Relaxed structures: C2/m Nb2Se(001) on P63/mmc PdTe(10-10)

2 cells of Nb2Se(001) on 2 of PdTe(10-10), with [110] along [1-21-3]; the film is strained by +4.2% and −4.7% in the plane and +0.7% along its normal. The learned potential PET-MAD placed the film on the substrate, for up to three pairs of terminations. DFT then relaxed up to 6 Å on each side of the interface, with the rest of the substrate held and the rest of the film rigid, and the same atoms of each slab alone.

The interface (32 Nb, 16 Pd, 16 Se and 16 Te atoms), relaxed in r2SCAN+rVV10:
80
Lattice="4.1701 5.7084 0 -4.1701 5.7084 0 0 0 44.8" pbc="T T F"
Te 0.007 1.414 6.526
Te 0.007 7.123 6.526
Pd -2.08 5.717 7.731
Pd 2.09 5.717 7.731
Pd -2.078 8.528 7.725
Pd 2.092 8.528 7.725
Te 0.005 4.269 8.745
Te 0.005 9.978 8.745
Te -2.084 7.13 10.123
Te 2.086 7.13 10.123
Pd -0.001 2.861 11.253
Pd 0 5.695 11.251
Pd -0.001 8.569 11.253
Pd 0 11.403 11.251
Te -2.085 4.281 12.449
Te 2.085 4.281 12.449
Te 0 1.427 13.653
Te 0 7.136 13.653
Pd -2.076 5.712 14.862
Pd 2.087 5.706 14.864
Pd -2.089 8.546 14.887
Pd 2.088 8.547 14.869
Te -0.002 4.271 16.008
Te 0.016 9.978 15.986
Te -2.097 7.078 17.337
Te 2.105 7.096 17.331
Pd -0.024 8.52 18.286
Pd -0.042 2.79 18.413
Pd -4.097 5.632 18.413
Pd 0.076 5.719 18.484
Te 2.047 4.071 19.458
Te -1.942 4.456 19.657
Nb -0.566 5.723 21.971
Se -0.158 8.416 22.048
Nb 1.447 3.177 22.062
Se 1.993 5.766 22.17
Se -3.11 6.207 22.475
Se -1.063 3.219 22.576
Nb -0.667 10.352 24.125
Nb 1.396 7.535 24.162
Nb 0.657 4.648 24.318
Nb -1.411 7.495 24.309
Nb 0.039 1.804 24.527
Nb -2.085 4.704 24.468
Nb 2.364 6.049 26.462
Nb 0.278 8.907 26.461
Nb 1.721 3.256 26.624
Nb -0.364 6.11 26.624
Nb -1.114 3.265 26.82
Nb -3.199 6.12 26.82
Se 1.36 7.469 28.434
Se -0.725 10.323 28.434
Se 0.41 2.216 28.846
Se -1.675 5.07 28.846
Nb 0.901 4.838 29.012
Nb -1.184 7.692 29.012
Nb 1.121 2.836 31.302
Nb -0.964 5.69 31.302
Se 1.609 5.457 31.471
Se -0.476 8.312 31.471
Se -1.424 3.06 31.883
Se -3.509 5.914 31.883
Nb 3.127 4.409 33.497
Nb 1.042 7.263 33.497
Nb 0.296 4.418 33.693
Nb -1.789 7.272 33.693
Nb -0.356 1.629 33.858
Nb -2.441 4.483 33.858
Nb 2.087 5.843 35.83
Nb 0.001 8.697 35.83
Nb 1.388 3.029 36.002
Nb -0.697 5.883 36.002
Nb -1.454 2.986 36.209
Nb -3.539 5.84 36.209
Se 3.15 4.382 37.858
Se 1.065 7.236 37.858
Nb 0.576 4.624 38.058
Nb -1.509 7.479 38.058
Se 0.09 2.018 38.292
Se -1.995 4.873 38.292

The strained slab of C2/m Nb2Se(001) alone (32 Nb and 16 Se atoms), relaxed in r2SCAN+rVV10:
48
Lattice="4.1701 5.7084 0 -4.1701 5.7084 0 0 0 30.24" pbc="T T F"
Se 1.998 5.623 6.972
Se -0.091 8.474 6.972
Nb 1.524 3.032 7.22
Nb -0.555 5.878 7.22
Se -1.058 3.261 7.392
Se -3.139 6.117 7.392
Nb 1.464 7.509 9.077
Nb -0.619 10.362 9.077
Nb 0.698 4.628 9.279
Nb -1.388 7.482 9.278
Nb 0.035 1.804 9.423
Nb -2.05 4.659 9.424
Nb 2.394 6.039 11.409
Nb 0.309 8.894 11.41
Nb 1.75 3.238 11.576
Nb -0.335 6.093 11.576
Nb -1.085 3.248 11.772
Nb -3.17 6.103 11.772
Se 1.389 7.452 13.387
Se -0.696 10.306 13.387
Se 0.439 2.199 13.798
Se -1.646 5.053 13.798
Nb 0.93 4.821 13.964
Nb -1.155 7.675 13.964
Nb 1.15 2.818 16.254
Nb -0.935 5.673 16.254
Se 1.638 5.44 16.423
Se -0.447 8.295 16.423
Se -1.395 3.042 16.835
Se -3.48 5.897 16.835
Nb 3.156 4.392 18.449
Nb 1.071 7.246 18.449
Nb 0.325 4.401 18.645
Nb -1.76 7.255 18.645
Nb -0.327 1.612 18.81
Nb -2.412 4.466 18.81
Nb 2.115 5.825 20.782
Nb 0.03 8.68 20.782
Nb 1.416 3.012 20.955
Nb -0.669 5.866 20.955
Nb -1.425 2.969 21.161
Nb -3.51 5.823 21.161
Se 3.179 4.365 22.81
Se 1.093 7.219 22.81
Nb 0.605 4.607 23.01
Nb -1.48 7.462 23.01
Se 0.119 2.001 23.244
Se -1.966 4.856 23.244
